Relaxed structures from a DFT study of In on P's site at the P core of the perfect 60° dislocation in InP (F-43m)

They can include metastable forms and reference structures, such as a clean host or a free molecule. Learned potentials proposed many of the starting structures, and made any amorphous part.

The defect in the dipole's cell (In289P287, charge -1, net moment 1 μB), relaxed in r2SCAN:
576
Lattice="19.6787 -20.5315 -0.9592 23.5939 20.5315 0.4259 0 0 16.707" pbc="T T T"
P 25.775 -0.455 -0.321
P 23.937 -3.843 -0.051
In 19.056 -2.972 -0.055
P 16.714 -3.874 0.041
In 26.347 -2.973 -0.05
P 21.712 -7.255 0.124
P 29.089 -7.179 0.144
In 24.117 -6.403 0.096
P 31.569 -3.553 0.081
P 21.52 -17.534 0.203
In 23.978 -16.658 0.2
P 24.141 -14.09 0.221
In 26.586 -13.253 0.235
P 26.644 -10.667 0.197
In 21.777 -9.816 0.197
In 29.077 -9.788 0.227
In 16.903 -6.416 0.2
In 31.514 -6.201 0.192
In 16.796 -16.696 0.255
P 16.952 -14.142 0.327
In 19.341 -13.245 0.254
P 19.379 -10.687 0.253
In 12.057 -2.969 0.302
In 14.631 -9.878 0.386
P 14.564 -7.354 0.389
In 34.194 -2.863 0.389
P 12.248 -10.728 0.528
In 9.817 -6.609 0.627
P 42.138 -0.472 0.575
P 34.929 -0.374 0.59
In 37.415 0.434 0.566
P 7.402 -7.343 0.75
P 9.823 -4.126 0.77
P 37.99 2.947 0.755
In 5.342 -2.934 0.924
In 33.456 4.048 0.929
In 35.856 7.288 0.88
P 33.441 6.558 1.001
In 1.306 0.467 1.101
P 31.084 3.222 1.139
In 31.013 10.674 1.103
P 6.018 -0.438 1.155
In 8.546 0.42 1.184
P 9.243 2.916 1.193
In 28.655 7.364 1.206
P 28.61 9.885 1.221
In 11.832 3.694 1.331
P 11.779 6.315 1.286
P 26.31 6.424 1.324
In 14.205 7.247 1.339
P 21.491 9.819 1.348
P 14.211 9.855 1.268
In 16.651 10.691 1.331
In 23.889 10.693 1.314
P 23.946 13.249 1.343
P 16.724 13.269 1.324
In 26.338 14.153 1.299
In 26.451 3.878 1.389
P 19.131 6.405 1.397
In 21.536 7.258 1.386
In 19.171 14.1 1.363
P 19.394 16.659 1.422
P 26.528 16.703 1.389
In 21.85 17.543 1.429
P 16.888 2.983 1.475
P 24.109 2.961 1.496
In 19.296 3.839 1.499
P 14.95 -0.515 1.562
P 29.31 -0.417 1.726
In 17.298 0.427 1.672
In 24.54 0.429 1.732
P 22.175 -0.459 1.752
In 22.669 -2.987 2.014
In 31.41 0.869 1.98
P 20.286 -3.848 2.051
P 27.68 -3.796 2.076
In 15.468 -3.021 2.098
In 30.123 -2.883 2.114
P 25.374 -7.242 2.196
In 20.487 -6.399 2.206
In 27.795 -6.371 2.215
P 17.933 -17.579 2.334
In 20.351 -16.662 2.293
P 20.524 -14.103 2.336
In 22.94 -13.232 2.309
P 22.992 -10.666 2.287
P 30.276 -10.701 2.333
In 18.188 -9.822 2.344
In 25.414 -9.816 2.278
P 18.109 -7.274 2.288
P 32.726 -7.145 2.305
In 15.804 -13.254 2.425
In 35.199 -6.373 2.446
P 13.171 -3.959 2.398
P 15.815 -10.717 2.463
In 13.354 -6.473 2.464
P 35.385 -3.798 2.482
In 11.05 -9.913 2.628
In 37.9 -2.985 2.552
P 38.54 -0.477 2.649
P 11.011 -7.405 2.695
In 40.996 0.426 2.654
In 34.029 0.666 2.774
In 6.285 -6.448 2.858
In 8.783 -3.205 2.879
In 36.939 3.907 2.861
P 6.374 -3.911 2.984
P 34.55 3.148 3.008
P 37.011 6.436 2.956
In 32.262 7.363 3.109
P 9.553 -0.752 3.243
P 2.435 -0.428 3.183
In 4.895 0.466 3.231
P 5.488 2.994 3.245
In 29.923 4.06 3.241
P 32.22 9.878 3.174
In 8.002 3.802 3.278
P 8.11 6.388 3.289
P 29.865 6.568 3.279
In 27.447 10.727 3.325
In 13.004 10.767 3.341
P 13.155 2.864 3.435
P 15.459 6.387 3.441
In 10.566 7.217 3.362
In 25.122 7.281 3.417
P 17.864 9.818 3.423
P 25.069 9.831 3.398
In 20.285 10.67 3.435
P 20.36 13.233 3.448
P 27.478 13.266 3.373
In 22.775 14.111 3.439
In 13.608 0.288 3.544
P 27.651 3.014 3.482
In 15.574 3.802 3.527
P 22.743 6.398 3.479
In 17.884 7.244 3.473
P 22.999 16.666 3.509
In 25.416 17.59 3.488
P 20.531 2.971 3.608
In 22.911 3.843 3.575
P 18.559 -0.449 3.799
In 20.934 0.427 3.807
In 28.089 0.503 3.785
P 25.768 -0.465 3.857
P 23.938 -3.843 4.127
In 19.044 -2.974 4.114
In 26.351 -2.983 4.132
P 16.699 -3.877 4.207
P 21.713 -7.253 4.3
P 29.088 -7.18 4.323
In 24.119 -6.403 4.272
P 31.574 -3.562 4.268
P 21.519 -17.532 4.374
In 16.803 -16.691 4.431
In 23.979 -16.657 4.372
P 24.14 -14.089 4.397
In 26.587 -13.259 4.415
In 19.342 -13.24 4.428
P 19.381 -10.683 4.428
P 26.645 -10.671 4.375
In 21.778 -9.813 4.372
In 29.076 -9.79 4.409
In 16.9 -6.419 4.374
In 31.515 -6.212 4.372
P 11.441 -0.66 4.403
P 16.954 -14.139 4.501
P 14.546 -7.326 4.544
In 12.079 -3.124 4.55
In 14.622 -9.856 4.552
In 34.203 -2.887 4.566
P 12.243 -10.717 4.702
P 42.137 -0.47 4.73
In 9.825 -6.618 4.805
P 35.004 -0.416 4.821
In 37.465 0.433 4.755
P 7.41 -7.336 4.932
P 37.999 2.952 4.937
P 9.806 -4.127 4.96
In 5.359 -2.937 5.091
In 33.449 4.05 5.126
In 35.857 7.296 5.06
P 33.443 6.56 5.182
P 6.059 -0.453 5.298
In 8.602 0.377 5.314
In 1.312 0.467 5.27
P 31.087 3.194 5.317
In 31.02 10.677 5.28
P 9.228 2.896 5.372
In 28.67 7.343 5.39
P 14.207 9.834 5.442
P 28.621 9.871 5.398
In 11.804 3.621 5.494
P 11.777 6.266 5.455
P 26.317 6.42 5.502
In 14.192 7.221 5.514
P 21.485 9.814 5.524
In 16.645 10.678 5.505
In 23.884 10.692 5.49
P 23.949 13.249 5.519
P 16.721 13.259 5.495
In 19.167 14.095 5.536
In 26.341 14.157 5.469
P 16.864 2.963 5.649
In 26.467 3.874 5.572
P 19.118 6.393 5.572
In 21.523 7.253 5.56
P 19.394 16.656 5.593
P 26.542 16.705 5.56
In 21.851 17.544 5.603
P 14.934 -0.542 5.731
P 24.12 2.961 5.674
In 19.273 3.829 5.672
In 17.279 0.413 5.843
P 22.173 -0.459 5.929
P 29.328 -0.417 5.911
In 24.542 0.428 5.917
P 20.28 -3.847 6.221
In 22.664 -2.987 6.189
In 31.442 0.844 6.201
P 27.682 -3.797 6.257
In 15.501 -3.017 6.288
In 30.125 -2.886 6.3
P 25.375 -7.241 6.372
In 20.486 -6.399 6.38
In 27.796 -6.371 6.394
P 17.941 -17.578 6.507
In 20.354 -16.653 6.464
P 20.525 -14.096 6.51
In 22.939 -13.225 6.481
P 22.993 -10.661 6.462
P 30.275 -10.724 6.507
In 18.189 -9.824 6.52
In 25.413 -9.813 6.452
P 18.108 -7.276 6.461
P 32.723 -7.161 6.484
In 15.806 -13.252 6.597
P 15.813 -10.715 6.623
In 35.197 -6.392 6.62
P 13.218 -3.981 6.641
In 13.363 -6.503 6.65
P 35.385 -3.819 6.658
In 37.897 -2.996 6.724
In 11.049 -9.916 6.81
P 38.575 -0.495 6.824
In 41.01 0.429 6.815
P 11.011 -7.406 6.88
In 6.285 -6.444 7.039
In 34.066 0.668 6.964
In 36.942 3.911 7.042
In 8.776 -3.18 7.082
P 37.012 6.439 7.134
P 6.372 -3.908 7.165
P 34.555 3.152 7.196
P 2.459 -0.426 7.347
In 32.261 7.359 7.292
In 4.941 0.454 7.385
P 5.483 2.99 7.419
P 32.22 9.875 7.353
P 9.532 -0.736 7.465
In 7.995 3.779 7.46
In 29.951 4.014 7.46
P 8.109 6.37 7.467
P 29.875 6.533 7.463
In 10.57 7.186 7.532
In 13.001 10.749 7.516
In 27.442 10.733 7.488
P 27.477 13.27 7.544
P 13.144 2.845 7.61
P 15.453 6.374 7.619
In 25.116 7.276 7.59
P 17.86 9.811 7.599
P 25.067 9.828 7.571
In 20.281 10.667 7.611
P 20.359 13.232 7.622
In 22.776 14.112 7.612
In 13.577 0.268 7.706
P 27.659 3.004 7.665
In 15.561 3.788 7.707
In 22.903 3.84 7.746
P 22.735 6.395 7.651
In 17.877 7.236 7.651
P 23.007 16.669 7.681
In 25.428 17.593 7.658
P 20.519 2.968 7.779
P 18.536 -0.457 7.974
P 25.784 -0.464 8.033
In 20.912 0.424 7.977
In 28.116 0.494 7.985
P 23.938 -3.845 8.299
In 19.053 -2.978 8.293
In 26.35 -2.982 8.312
In 24.119 -6.405 8.449
P 16.71 -3.883 8.395
P 31.575 -3.568 8.447
P 21.515 -17.53 8.545
In 23.971 -16.644 8.538
P 26.643 -10.667 8.547
In 21.779 -9.815 8.55
P 21.714 -7.255 8.474
P 29.088 -7.185 8.499
In 31.514 -6.215 8.548
In 16.812 -16.696 8.607
P 24.136 -14.08 8.568
In 26.583 -13.253 8.581
In 19.347 -13.243 8.607
P 19.382 -10.686 8.603
In 29.076 -9.795 8.579
In 16.907 -6.425 8.553
P 11.424 -0.665 8.607
P 16.96 -14.144 8.67
In 14.627 -9.886 8.724
P 14.562 -7.359 8.713
In 34.204 -2.902 8.742
In 12.062 -3.123 8.757
P 12.242 -10.73 8.88
P 42.122 -0.471 8.896
In 37.519 0.427 8.929
In 9.824 -6.621 8.991
P 35.067 -0.448 8.971
P 7.409 -7.335 9.11
P 38.007 2.952 9.114
P 9.793 -4.129 9.154
In 35.849 7.282 9.24
In 5.354 -2.934 9.274
In 33.425 4.027 9.318
In 1.279 0.475 9.405
P 33.436 6.541 9.363
P 6.055 -0.451 9.489
P 31.096 3.103 9.537
In 28.655 7.366 9.541
In 31.017 10.679 9.456
In 8.623 0.362 9.562
P 9.222 2.888 9.566
P 11.776 6.249 9.636
P 14.204 9.827 9.621
P 28.614 9.889 9.562
In 26.339 14.152 9.645
In 11.799 3.599 9.677
In 26.465 3.867 9.749
P 19.115 6.387 9.75
P 26.314 6.416 9.67
In 14.189 7.212 9.691
In 21.521 7.249 9.736
P 21.483 9.812 9.699
In 16.642 10.671 9.681
In 23.882 10.691 9.664
P 23.945 13.249 9.694
P 16.718 13.252 9.673
In 19.163 14.09 9.711
P 26.539 16.702 9.735
P 16.856 2.953 9.829
P 24.115 2.962 9.843
In 19.267 3.821 9.849
P 19.389 16.651 9.767
In 21.841 17.542 9.767
P 14.897 -0.548 9.939
In 17.256 0.399 10.024
P 22.168 -0.466 10.084
P 29.339 -0.419 10.105
In 24.528 0.427 10.073
P 20.286 -3.852 10.399
P 27.678 -3.803 10.434
In 22.668 -2.991 10.364
P 25.372 -7.245 10.55
In 15.511 -3.014 10.476
In 30.12 -2.879 10.475
In 20.358 -16.663 10.644
P 22.991 -10.667 10.641
In 25.412 -9.818 10.63
P 18.114 -7.28 10.639
In 20.49 -6.403 10.557
In 27.793 -6.375 10.571
P 17.944 -17.576 10.689
P 20.526 -14.103 10.69
In 22.941 -13.232 10.664
P 30.276 -10.714 10.681
In 18.191 -9.829 10.696
P 32.724 -7.153 10.662
In 31.445 0.799 10.666
In 15.812 -13.27 10.77
P 15.823 -10.736 10.793
In 13.375 -6.558 10.817
In 35.199 -6.388 10.799
P 13.248 -4.041 10.787
P 35.393 -3.817 10.837
In 37.905 -2.991 10.902
In 11.048 -9.926 10.987
P 38.603 -0.496 11.014
In 41.038 0.426 11.008
P 11.009 -7.417 11.06
In 34.158 0.636 11.107
In 6.282 -6.452 11.219
In 36.942 3.902 11.222
P 6.366 -3.915 11.343
In 8.773 -3.199 11.29
P 37.015 6.431 11.31
P 34.557 3.14 11.377
P 2.361 -0.424 11.497
In 4.791 0.491 11.475
In 32.249 7.362 11.461
P 32.217 9.877 11.527
P 5.468 2.999 11.582
In 7.986 3.811 11.634
In 29.924 4.081 11.573
P 8.102 6.393 11.637
P 29.848 6.588 11.619
In 10.567 7.199 11.7
P 25.067 9.829 11.745
In 27.443 10.727 11.667
In 13.001 10.759 11.69
P 27.473 13.265 11.722
P 9.517 -0.758 11.752
P 13.139 2.831 11.808
P 27.662 2.988 11.829
P 15.451 6.37 11.798
P 22.742 6.398 11.825
In 17.877 7.235 11.83
In 25.123 7.279 11.761
P 17.858 9.81 11.777
In 20.279 10.665 11.788
P 20.351 13.23 11.798
In 22.766 14.109 11.786
In 25.393 17.586 11.819
In 15.566 3.784 11.896
In 22.91 3.842 11.919
P 22.98 16.666 11.853
In 13.648 0.28 11.994
P 20.53 2.97 11.951
P 18.58 -0.453 12.125
In 20.947 0.428 12.143
In 28.047 0.45 12.134
P 25.717 -0.481 12.2
P 23.93 -3.853 12.479
In 19.062 -2.975 12.469
In 26.341 -2.988 12.487
In 24.114 -6.41 12.627
P 16.721 -3.879 12.576
P 31.583 -3.55 12.621
P 21.518 -17.534 12.731
In 23.975 -16.661 12.723
P 26.644 -10.666 12.727
In 21.776 -9.818 12.729
P 21.709 -7.259 12.655
P 29.09 -7.179 12.675
In 16.91 -6.423 12.726
In 31.516 -6.199 12.726
In 16.809 -16.695 12.79
P 24.14 -14.092 12.751
In 26.584 -13.252 12.765
In 19.344 -13.246 12.785
P 19.378 -10.689 12.784
In 29.077 -9.789 12.755
P 11.483 -0.829 12.776
P 16.955 -14.142 12.856
In 14.642 -9.909 12.894
P 14.583 -7.392 12.877
In 12.101 -3.316 12.925
In 34.224 -2.87 12.916
P 12.249 -10.725 13.056
P 42.137 -0.47 13.103
In 37.519 0.417 13.116
In 9.816 -6.653 13.179
P 35.087 -0.432 13.181
P 7.396 -7.353 13.289
P 38.01 2.944 13.292
P 9.777 -4.166 13.351
In 5.305 -2.945 13.428
In 35.857 7.292 13.413
In 33.437 4.066 13.487
P 33.442 6.574 13.532
P 5.822 -0.424 13.575
In 8.26 0.429 13.617
In 1.309 0.467 13.628
In 31.011 10.663 13.633
P 9.191 2.879 13.72
P 31.052 3.297 13.676
In 28.655 7.355 13.733
P 28.607 9.878 13.747
In 31.466 0.798 13.829
P 11.773 6.274 13.805
P 26.31 6.415 13.847
P 14.207 9.843 13.794
In 23.885 10.691 13.839
In 26.326 14.15 13.818
In 11.799 3.631 13.861
In 26.464 3.867 13.898
P 19.13 6.403 13.925
In 14.194 7.231 13.865
In 21.534 7.257 13.909
P 21.487 9.817 13.875
In 16.647 10.684 13.858
P 23.936 13.247 13.867
P 16.721 13.263 13.853
In 19.167 14.098 13.891
P 26.498 16.699 13.901
P 16.885 2.972 14.007
P 24.115 2.96 14.02
In 19.289 3.838 14.02
P 19.391 16.658 13.951
In 21.847 17.546 13.957
P 15.004 -0.502 14.148
In 17.343 0.415 14.181
P 22.164 -0.462 14.279
P 29.3 -0.4 14.254
In 24.528 0.426 14.27
In 22.666 -2.989 14.543
P 20.283 -3.849 14.581
P 27.679 -3.797 14.608
In 15.495 -3.009 14.64
In 30.113 -2.846 14.633
P 25.373 -7.243 14.727
In 20.485 -6.402 14.737
In 27.794 -6.368 14.746
In 20.356 -16.662 14.827
In 22.941 -13.233 14.84
P 22.992 -10.668 14.818
In 25.412 -9.815 14.808
P 18.107 -7.279 14.82
P 32.726 -7.148 14.837
P 17.942 -17.578 14.87
P 20.525 -14.103 14.868
P 30.277 -10.707 14.858
In 18.185 -9.828 14.876
In 15.801 -13.264 14.955
P 15.812 -10.726 14.99
In 13.402 -6.585 14.982
In 35.199 -6.377 14.979
P 13.279 -4.096 14.999
P 35.384 -3.806 15.023
In 37.897 -2.99 15.085
In 11.047 -9.929 15.164
P 11.024 -7.426 15.239
P 38.579 -0.492 15.216
In 41.019 0.425 15.201
In 33.864 0.636 15.211
In 6.245 -6.485 15.392
In 36.914 3.889 15.386
P 6.274 -3.956 15.505
In 8.665 -3.241 15.46
In 11.418 -0.642 15.513
P 34.531 3.103 15.53
P 37.007 6.421 15.483
In 32.25 7.36 15.64
P 8.967 -0.724 15.705
P 2.429 -0.429 15.718
P 32.215 9.873 15.706
In 4.894 0.47 15.762
P 5.482 2.995 15.775
In 7.995 3.798 15.803
In 29.905 4.059 15.781
P 8.107 6.386 15.819
P 29.852 6.573 15.816
In 27.431 10.714 15.848
In 10.566 7.208 15.877
In 25.118 7.27 15.94
P 25.057 9.82 15.924
In 13.004 10.764 15.868
P 27.442 13.247 15.898
P 27.634 3.019 16.013
P 13.235 3.055 15.987
P 22.737 6.396 16.005
P 15.499 6.47 15.971
In 17.923 7.291 16.005
P 17.881 9.855 15.955
In 20.301 10.69 15.965
P 20.365 13.249 15.978
In 22.781 14.118 15.968
P 22.998 16.672 16.038
In 25.416 17.59 16.017
P 20.53 2.972 16.131
In 22.911 3.842 16.096
In 15.655 3.907 16.066
In 13.748 0.515 16.157
P 18.566 -0.449 16.333
In 20.936 0.429 16.338
In 28.106 0.515 16.294
